Relaxed structures: Pnma BaCu2Se2(101) on P63mc CdSe(10-10)

1 cell of BaCu2Se2(101) on 2 of CdSe(10-10), with [010] along [1-210]; the film is strained by +3.7% and −1.8% in the plane and −0.6% along its normal. The learned potential PET-MAD placed the film on the substrate, for up to three pairs of terminations. DFT then relaxed up to 6 Å on each side of the interface, with the rest of the substrate held and the rest of the film rigid, and the same atoms of each slab alone.

The interface (16 Ba, 24 Cd, 32 Cu and 56 Se atoms), relaxed in r2SCAN+rVV10:
128
Lattice="4.3285 0 0 0 14.0974 0 0 0 64" pbc="T T F"
Se 2.163 4.154 7.36
Se 2.163 11.203 7.36
Cd 2.167 6.536 8.197
Cd 2.167 13.584 8.197
Cd 0 3.524 8.708
Cd 0 10.572 8.708
Se 0.001 0.805 8.828
Se 0.001 7.853 8.828
Se 4.328 4.354 11.262
Cd 0.001 7.003 11.348
Se 4.328 11.402 11.262
Cd 0.001 14.052 11.348
Se 2.164 0.87 12.54
Cd 2.164 3.523 12.54
Se 2.164 7.919 12.54
Cd 2.164 10.571 12.54
Se 2.164 4.394 15.039
Cd 2.164 7.047 15.039
Se 2.164 11.443 15.039
Cd 2.164 14.096 15.039
Se 0 0.87 16.288
Cd 0 3.523 16.288
Se 0 7.919 16.288
Cd 0 10.571 16.288
Se 0 4.394 18.788
Cd 0 7.047 18.788
Se 0 11.443 18.788
Cd 0 14.096 18.788
Se 2.164 0.87 20.037
Cd 2.164 3.523 20.037
Se 2.164 7.919 20.037
Cd 2.164 10.571 20.037
Se 2.164 4.394 22.536
Cd 2.164 7.047 22.536
Se 2.164 11.443 22.536
Cd 2.164 14.096 22.536
Cd 4.322 3.393 23.616
Cd 0.005 10.54 23.753
Se 0.012 0.788 23.881
Se 4.292 7.891 23.855
Se 0.311 4.461 25.989
Se 4.282 11.489 26.212
Cd 3.937 7.066 26.402
Cd 0.181 0.017 26.471
Cd 2.502 3.478 27.099
Cd 2.073 10.585 27.456
Se 1.759 7.924 27.736
Se 2.36 0.9 27.845
Cu 0.808 6.123 29.198
Se 2.968 4.971 29.307
Se 2.769 11.417 29.829
Cu 2.686 13.868 30.021
Ba 0.703 2.76 30.227
Cu 0.623 11.351 30.902
Ba 2.819 8.468 30.99
Se 0.517 13.96 31.3
Cu 2.826 5.056 31.824
Se 0.659 6.256 31.919
Se 2.783 2.806 32.757
Se 0.603 10.137 33.05
Cu 0.558 1.397 33.214
Ba 2.73 12.722 33.412
Cu 0.641 7.829 33.831
Cu 2.786 9.499 34.32
Ba 0.624 4.565 34.685
Cu 2.784 1.742 34.95
Se 2.787 7.194 35.099
Se 0.622 0.425 35.429
Se 2.788 11.102 36.216
Cu 0.626 12.293 36.418
Se 2.789 3.422 36.797
Ba 0.623 8.882 37.147
Cu 2.789 5.969 37.22
Cu 0.626 3.404 38.005
Ba 2.792 0.492 38.081
Se 0.625 5.951 38.426
Cu 2.791 11.175 38.813
Se 0.625 12.367 39.011
Se 2.789 8.942 39.794
Se 0.625 2.179 40.122
Cu 0.623 7.636 40.276
Ba 2.789 4.806 40.548
Cu 0.622 13.949 40.91
Cu 2.787 1.615 41.394
Ba 0.624 10.754 41.764
Cu 2.784 7.931 42.03
Se 2.787 13.382 42.179
Se 0.622 6.613 42.509
Se 2.788 3.193 43.296
Cu 0.626 4.385 43.498
Se 2.789 9.611 43.877
Ba 0.623 0.974 44.227
Cu 2.789 12.157 44.3
Cu 0.626 9.592 45.085
Ba 2.792 6.68 45.16
Se 0.625 12.14 45.506
Cu 2.791 3.267 45.893
Se 0.625 4.458 46.09
Se 2.789 1.033 46.873
Se 0.625 8.368 47.202
Cu 0.623 13.825 47.356
Ba 2.789 10.995 47.628
Cu 0.622 6.04 47.99
Cu 2.787 7.803 48.474
Ba 0.624 2.845 48.844
Cu 2.784 0.022 49.11
Se 2.787 5.473 49.259
Se 0.622 12.802 49.589
Se 2.788 9.382 50.376
Cu 0.626 10.573 50.578
Se 2.789 1.702 50.957
Ba 0.623 7.162 51.307
Cu 2.789 4.248 51.38
Cu 0.627 1.667 52.226
Ba 2.79 12.833 52.173
Se 0.625 4.222 52.59
Cu 2.791 9.499 52.917
Se 0.625 10.665 53.111
Se 2.788 7.325 53.949
Se 0.624 0.519 54.426
Cu 0.627 5.893 54.359
Ba 2.788 3.057 54.733
Cu 0.617 12.167 55.12
Cu 2.784 13.602 55.232
Ba 0.624 9.039 55.821
Cu 2.791 5.987 56.006
Se 2.785 11.497 56.293
Se 0.629 5.154 56.658

The strained slab of Pnma BaCu2Se2(101) alone (16 Ba, 32 Cu and 32 Se atoms), relaxed in r2SCAN+rVV10:
80
Lattice="4.3285 0 0 0 14.0974 0 0 0 40.96" pbc="T T F"
Se 2.803 4.953 6.669
Se 2.857 11.029 6.982
Cu 0.638 5.752 7.3
Ba 0.639 2.738 7.812
Cu 0.684 11.268 8.081
Cu 2.707 13.055 8.069
Ba 2.806 8.486 8.722
Se 0.583 13.919 8.89
Cu 2.805 5.032 9.194
Se 0.64 6.275 9.664
Se 2.793 2.806 10.337
Se 0.64 10.173 10.621
Cu 0.614 1.388 10.811
Ba 2.783 12.72 11.115
Cu 0.631 7.93 11.538
Cu 2.793 9.516 11.96
Ba 0.637 4.578 12.316
Cu 2.797 1.755 12.581
Se 2.801 7.207 12.73
Se 0.636 0.438 13.06
Se 2.801 11.115 13.847
Cu 0.639 12.306 14.049
Se 2.802 3.435 14.428
Ba 0.637 8.895 14.778
Cu 2.802 5.982 14.851
Cu 0.639 3.417 15.636
Ba 2.805 0.505 15.711
Se 0.639 5.964 16.057
Cu 2.805 11.188 16.444
Se 0.639 12.38 16.642
Se 2.802 8.955 17.424
Se 0.638 2.192 17.753
Cu 0.636 7.65 17.907
Ba 2.802 4.819 18.179
Cu 0.635 13.962 18.541
Cu 2.8 1.628 19.025
Ba 0.637 10.767 19.395
Cu 2.797 7.944 19.661
Se 2.801 13.395 19.81
Se 0.636 6.626 20.14
Se 2.801 3.206 20.927
Cu 0.639 4.398 21.129
Se 2.802 9.624 21.508
Ba 0.637 0.987 21.858
Cu 2.802 12.17 21.931
Cu 0.639 9.605 22.715
Ba 2.805 6.693 22.791
Se 0.639 12.153 23.137
Cu 2.805 3.28 23.524
Se 0.639 4.471 23.721
Se 2.802 1.046 24.504
Se 0.638 8.381 24.832
Cu 0.636 13.838 24.987
Ba 2.802 11.008 25.259
Cu 0.635 6.053 25.621
Cu 2.8 7.816 26.105
Ba 0.637 2.858 26.475
Cu 2.797 0.035 26.741
Se 2.801 5.486 26.89
Se 0.636 12.815 27.22
Se 2.801 9.395 28.007
Cu 0.639 10.586 28.209
Se 2.802 1.715 28.588
Ba 0.637 7.175 28.938
Cu 2.802 4.261 29.011
Ba 2.803 12.846 29.804
Cu 0.64 1.68 29.857
Se 0.638 4.235 30.221
Cu 2.804 9.512 30.548
Se 0.639 10.678 30.741
Se 2.801 7.338 31.58
Cu 0.64 5.906 31.99
Se 0.637 0.532 32.057
Ba 2.801 3.07 32.364
Cu 0.63 12.18 32.751
Cu 2.797 13.615 32.863
Ba 0.637 9.052 33.452
Cu 2.804 6 33.637
Se 2.799 11.51 33.924
Se 0.642 5.167 34.289

The interface (16 Ba, 24 Cd, 32 Cu and 56 Se atoms), relaxed in r2SCAN+rVV10:
128
Lattice="4.3285 0 0 0 14.0974 0 0 0 64" pbc="T T F"
Se 2.163 4.154 7.253
Se 2.163 11.203 7.253
Cd 2.167 6.536 8.09
Cd 2.167 13.584 8.09
Cd 0 3.524 8.602
Cd 0 10.572 8.602
Se 0.001 0.805 8.721
Se 0.001 7.853 8.721
Se 4.328 4.354 11.155
Cd 0.001 7.003 11.241
Se 4.328 11.402 11.155
Cd 0.001 14.052 11.241
Se 2.164 0.87 12.433
Cd 2.164 3.523 12.433
Se 2.164 7.919 12.433
Cd 2.164 10.571 12.433
Se 2.164 4.394 14.932
Cd 2.164 7.047 14.932
Se 2.164 11.443 14.932
Cd 2.164 14.096 14.932
Se 0 0.87 16.182
Cd 0 3.523 16.182
Se 0 7.919 16.182
Cd 0 10.571 16.182
Se 0 4.394 18.681
Cd 0 7.047 18.681
Se 0 11.443 18.681
Cd 0 14.096 18.681
Se 2.164 0.87 19.93
Cd 2.164 3.523 19.93
Se 2.164 7.919 19.93
Cd 2.164 10.571 19.93
Se 2.164 4.394 22.43
Cd 2.164 7.047 22.43
Se 2.164 11.443 22.43
Cd 2.164 14.096 22.43
Cd 4.326 3.478 23.559
Cd 4.328 10.497 23.627
Se 4.322 0.839 23.697
Se 4.325 7.861 23.791
Se 0.158 4.459 25.957
Se 4.275 11.354 26.134
Cd 4.267 14.021 26.16
Cd 4.316 7.118 26.415
Cd 2.324 3.453 27.093
Cd 2.113 10.329 27.308
Se 2.094 0.776 27.56
Se 2.147 7.704 27.866
Se 4.181 3.712 29.349
Cu 2.004 2.477 29.61
Se 2.044 11.234 29.773
Ba 4.211 13.707 29.941
Cu 2.083 8.842 30.229
Cu 4.212 10.433 30.789
Ba 2.038 5.582 31.081
Se 4.223 8.074 31.411
Cu 4.171 2.677 31.482
Se 2.024 1.337 31.834
Se 4.204 12.076 32.7
Cu 2.04 13.24 32.859
Se 4.203 4.372 33.26
Cu 4.202 6.923 33.595
Ba 2.042 9.828 33.551
Cu 2.039 4.361 34.437
Ba 4.205 1.449 34.512
Se 2.039 6.908 34.858
Cu 4.205 12.133 35.245
Se 2.038 13.324 35.442
Se 4.202 9.899 36.225
Se 2.038 3.136 36.554
Cu 2.036 8.594 36.708
Ba 4.202 5.763 36.98
Cu 2.035 0.809 37.342
Cu 4.2 2.572 37.826
Ba 2.037 11.711 38.196
Cu 4.197 8.888 38.462
Se 4.201 0.242 38.611
Se 2.036 7.571 38.941
Se 4.201 4.15 39.728
Cu 2.039 5.342 39.93
Se 4.202 10.568 40.309
Ba 2.037 1.931 40.659
Cu 4.202 13.114 40.732
Cu 2.039 10.55 41.516
Ba 4.205 7.638 41.592
Se 2.039 13.097 41.938
Cu 4.205 4.224 42.325
Se 2.038 5.415 42.522
Se 4.202 1.991 43.305
Se 2.038 9.325 43.633
Cu 2.036 0.685 43.788
Ba 4.202 11.952 44.06
Cu 2.035 6.997 44.422
Cu 4.2 8.76 44.906
Ba 2.037 3.802 45.276
Cu 4.197 0.979 45.541
Se 4.201 6.431 45.69
Se 2.036 13.759 46.02
Se 4.201 10.339 46.808
Cu 2.039 11.53 47.01
Se 4.202 2.659 47.389
Ba 2.037 8.119 47.739
Cu 4.202 5.206 47.812
Cu 2.039 2.641 48.596
Ba 4.205 13.826 48.672
Se 2.039 5.188 49.018
Cu 4.205 10.412 49.404
Se 2.038 11.603 49.602
Se 4.202 8.179 50.385
Se 2.038 1.416 50.713
Cu 2.036 6.873 50.867
Ba 4.202 4.043 51.139
Cu 2.035 13.186 51.502
Cu 4.198 0.736 51.897
Ba 2.032 9.999 52.329
Cu 4.193 7.234 52.645
Se 4.204 12.571 52.835
Se 2.035 5.82 53.097
Se 4.206 2.371 53.806
Cu 2.041 3.603 54.225
Se 4.186 8.802 54.555
Ba 2.042 0.176 54.728
Cu 4.219 11.502 55.249
Cu 2.01 9.598 55.397
Ba 4.199 5.88 55.61
Cu 4.19 2.842 56.179
Se 2.057 11.685 56.392
Se 2.03 3.687 56.781

The strained slab of Pnma BaCu2Se2(101) alone (16 Ba, 32 Cu and 32 Se atoms), relaxed in r2SCAN+rVV10:
80
Lattice="4.3285 0 0 0 14.0974 0 0 0 40.96" pbc="T T F"
Se 4.199 3.418 6.628
Se 2.035 11.225 7.027
Cu 2.034 2.651 7.357
Ba 4.199 13.676 7.509
Cu 2.035 9.139 8.098
Cu 4.2 10.521 8.191
Ba 2.035 5.546 8.577
Cu 4.197 2.754 8.929
Se 4.2 8.084 8.889
Se 2.036 1.285 9.388
Se 4.2 12.049 10.214
Cu 2.037 13.206 10.398
Se 4.2 4.375 10.74
Cu 4.2 6.929 11.084
Ba 2.036 9.869 11.133
Cu 2.036 4.363 11.947
Ba 4.201 1.451 12.023
Se 2.035 6.911 12.369
Cu 4.201 12.135 12.756
Se 2.035 13.326 12.953
Se 4.199 9.901 13.736
Se 2.035 3.139 14.065
Cu 2.033 8.596 14.219
Ba 4.199 5.765 14.491
Cu 2.032 0.811 14.853
Cu 4.196 2.574 15.337
Ba 2.034 11.713 15.707
Cu 4.194 8.89 15.973
Se 4.197 0.244 16.122
Se 2.032 7.573 16.452
Se 4.198 4.152 17.239
Cu 2.036 5.344 17.441
Se 4.199 10.57 17.82
Ba 2.033 1.933 18.17
Cu 4.199 13.116 18.243
Cu 2.036 10.552 19.027
Ba 4.201 7.64 19.103
Se 2.035 13.099 19.449
Cu 4.201 4.226 19.835
Se 2.035 5.417 20.033
Se 4.199 1.993 20.816
Se 2.035 9.327 21.144
Cu 2.033 0.687 21.299
Ba 4.199 11.954 21.571
Cu 2.032 6.999 21.933
Cu 4.196 8.762 22.417
Ba 2.034 3.804 22.787
Cu 4.194 0.981 23.052
Se 4.197 6.433 23.201
Se 2.032 13.761 23.531
Se 4.198 10.341 24.319
Cu 2.036 11.532 24.52
Se 4.199 2.661 24.9
Ba 2.033 8.121 25.25
Cu 4.199 5.208 25.322
Cu 2.036 2.643 26.107
Ba 4.201 13.828 26.183
Se 2.035 5.19 26.529
Cu 4.201 10.414 26.915
Se 2.035 11.605 27.113
Se 4.199 8.181 27.896
Se 2.035 1.418 28.224
Cu 2.033 6.875 28.378
Ba 4.199 4.045 28.65
Cu 2.032 13.188 29.012
Cu 4.194 0.739 29.408
Ba 2.028 10.001 29.84
Cu 4.19 7.237 30.156
Se 4.201 12.573 30.346
Se 2.031 5.822 30.608
Se 4.202 2.373 31.317
Cu 2.037 3.606 31.736
Se 4.182 8.804 32.066
Ba 2.039 0.179 32.239
Cu 4.216 11.504 32.76
Cu 2.006 9.6 32.907
Ba 4.196 5.883 33.121
Cu 4.187 2.844 33.69
Se 2.054 11.687 33.903
Se 2.026 3.689 34.291

The interface (16 Ba, 24 Cd, 32 Cu and 56 Se atoms), relaxed in r2SCAN+rVV10:
128
Lattice="4.3285 0 0 0 14.0974 0 0 0 64" pbc="T T F"
Se 2.163 4.154 6.585
Se 2.163 11.203 6.585
Cd 2.167 6.536 7.422
Cd 2.167 13.584 7.422
Cd 0 3.524 7.933
Cd 0 10.572 7.933
Se 0.001 0.805 8.053
Se 0.001 7.853 8.053
Se 4.328 4.354 10.487
Se 4.328 11.402 10.487
Cd 0.001 7.003 10.572
Cd 0.001 14.052 10.572
Se 2.164 0.87 11.765
Cd 2.164 3.523 11.765
Se 2.164 7.919 11.765
Cd 2.164 10.571 11.765
Se 2.164 4.394 14.264
Cd 2.164 7.047 14.264
Se 2.164 11.443 14.264
Cd 2.164 14.096 14.264
Se 0 0.87 15.513
Cd 0 3.523 15.513
Se 0 7.919 15.513
Cd 0 10.571 15.513
Se 0 4.394 18.012
Cd 0 7.047 18.012
Se 0 11.443 18.012
Cd 0 14.096 18.012
Se 2.164 0.87 19.262
Cd 2.164 3.523 19.262
Se 2.164 7.919 19.262
Cd 2.164 10.571 19.262
Se 2.164 4.394 21.761
Cd 2.164 7.047 21.761
Se 2.164 11.443 21.761
Cd 2.164 14.096 21.761
Cd 4.327 10.575 22.941
Cd 4.325 3.47 22.996
Se 4.315 7.916 22.977
Se 4.328 0.834 23.083
Cd 4.141 7.038 25.426
Se 0.19 11.458 25.362
Se 4.26 4.355 25.566
Cd 0.003 0.029 25.692
Cd 2.097 3.101 26.398
Cd 2.342 10.479 26.542
Se 1.97 7.799 26.792
Se 2.167 0.67 27.079
Se 3.85 10.775 28.815
Ba 3.986 7.18 29.294
Cu 1.692 9.964 29.311
Se 1.803 4.763 30.047
Cu 3.963 3.666 30.241
Se 3.973 1.302 30.887
Se 1.75 8.737 31.43
Cu 1.807 0.491 31.61
Ba 3.921 11.479 31.833
Cu 1.809 6.367 31.981
Cu 3.928 8.134 32.588
Ba 1.773 3.294 32.986
Cu 3.928 0.536 33.19
Se 3.942 5.803 33.354
Se 1.76 13.15 33.646
Se 3.93 9.744 34.489
Cu 1.768 10.935 34.69
Se 3.931 2.064 35.069
Ba 1.765 7.524 35.419
Cu 3.931 4.61 35.492
Cu 1.768 2.045 36.277
Ba 3.934 13.231 36.353
Se 1.768 4.593 36.698
Cu 3.933 9.817 37.085
Se 1.767 11.008 37.283
Se 3.931 7.584 38.066
Se 1.767 0.821 38.394
Cu 1.765 6.278 38.548
Ba 3.931 3.448 38.82
Cu 1.764 12.59 39.182
Cu 3.929 0.256 39.666
Ba 1.766 9.395 40.037
Cu 3.926 6.572 40.302
Se 3.929 12.024 40.451
Se 1.765 5.255 40.781
Se 3.93 1.835 41.568
Cu 1.768 3.026 41.77
Se 3.931 8.252 42.149
Ba 1.765 13.712 42.499
Cu 3.931 10.799 42.572
Ba 3.934 5.322 43.432
Cu 1.768 8.234 43.357
Se 1.768 10.781 43.778
Cu 3.933 1.908 44.165
Se 1.767 3.099 44.363
Se 3.931 13.772 45.146
Se 1.767 7.009 45.474
Cu 1.765 12.466 45.628
Ba 3.931 9.636 45.9
Cu 1.764 4.681 46.262
Cu 3.929 6.445 46.746
Ba 1.766 1.486 47.117
Cu 3.926 12.761 47.382
Se 3.929 4.115 47.531
Se 1.765 11.443 47.861
Se 3.93 8.023 48.648
Cu 1.768 9.214 48.85
Se 3.931 0.343 49.229
Ba 1.765 5.803 49.579
Cu 3.931 2.89 49.652
Cu 1.768 0.325 50.437
Ba 3.934 11.51 50.512
Se 1.768 2.872 50.858
Cu 3.933 8.097 51.245
Se 1.767 9.288 51.442
Se 3.931 5.927 52.353
Se 1.766 13.236 52.555
Cu 1.761 4.498 52.687
Ba 3.929 1.659 52.908
Cu 1.762 10.892 53.258
Cu 3.923 12.692 53.841
Cu 3.921 4.456 54.321
Ba 1.765 7.636 54.288
Se 3.93 10.299 54.443
Se 1.759 3.565 54.991
Cu 1.766 1.208 55.608
Se 3.928 0.092 55.836
Ba 1.764 11.796 56.443
Cu 3.933 9.119 56.635
Se 1.77 8.678 57.422

The strained slab of Pnma BaCu2Se2(101) alone (16 Ba, 32 Cu and 32 Se atoms), relaxed in r2SCAN+rVV10:
80
Lattice="4.3285 0 0 0 14.0974 0 0 0 43.2" pbc="T T F"
Se 3.927 10.37 7.144
Cu 1.763 9.941 7.883
Ba 3.925 7.254 8.114
Se 1.76 4.859 8.74
Cu 3.924 3.755 8.966
Se 3.919 1.386 9.559
Se 1.761 8.752 10.122
Cu 1.754 0.526 10.265
Ba 3.927 11.403 10.277
Cu 1.759 6.392 10.71
Cu 3.924 8.138 11.297
Ba 1.762 3.304 11.646
Cu 3.927 0.49 11.838
Se 3.925 5.804 12.016
Se 1.764 13.115 12.202
Se 3.926 9.76 13.125
Cu 1.764 10.951 13.326
Se 3.927 2.08 13.706
Cu 3.927 4.626 14.129
Ba 1.762 7.54 14.056
Cu 1.764 2.061 14.913
Ba 3.93 13.247 14.989
Se 1.764 4.609 15.335
Cu 3.93 9.833 15.721
Se 1.764 11.024 15.919
Se 3.927 7.6 16.702
Se 1.763 0.837 17.03
Cu 1.761 6.294 17.185
Ba 3.927 3.464 17.456
Cu 1.76 12.606 17.819
Cu 3.925 0.272 18.302
Ba 1.762 9.411 18.673
Cu 3.922 6.588 18.938
Se 3.926 12.04 19.087
Se 1.761 5.271 19.417
Se 3.926 1.851 20.205
Cu 1.764 3.042 20.406
Se 3.927 8.268 20.785
Ba 1.762 13.728 21.136
Cu 3.927 10.815 21.208
Cu 1.764 8.25 21.993
Ba 3.93 5.338 22.069
Se 1.764 10.797 22.414
Cu 3.93 1.924 22.801
Se 1.764 3.115 22.999
Se 3.927 13.788 23.782
Se 1.763 7.025 24.11
Cu 1.761 12.483 24.264
Ba 3.927 9.652 24.536
Cu 1.76 4.698 24.898
Cu 3.925 6.461 25.382
Ba 1.762 1.502 25.753
Cu 3.922 12.777 26.018
Se 3.926 4.131 26.167
Se 1.761 11.459 26.497
Se 3.926 8.039 27.284
Cu 1.764 9.231 27.486
Se 3.927 0.359 27.865
Ba 1.762 5.82 28.215
Cu 3.927 2.906 28.288
Cu 1.764 0.341 29.073
Ba 3.93 11.526 29.149
Se 1.764 2.889 29.494
Cu 3.93 8.113 29.881
Se 1.764 9.304 30.079
Se 3.927 5.943 30.989
Se 1.762 13.253 31.191
Cu 1.757 4.514 31.323
Ba 3.925 1.675 31.544
Cu 1.758 10.908 31.895
Cu 3.919 12.708 32.477
Ba 1.761 7.652 32.925
Cu 3.917 4.472 32.957
Se 3.926 10.315 33.079
Se 1.755 3.581 33.627
Cu 1.762 1.224 34.245
Se 3.924 0.108 34.472
Ba 1.76 11.812 35.079
Cu 3.93 9.135 35.271
Se 1.766 8.694 36.058
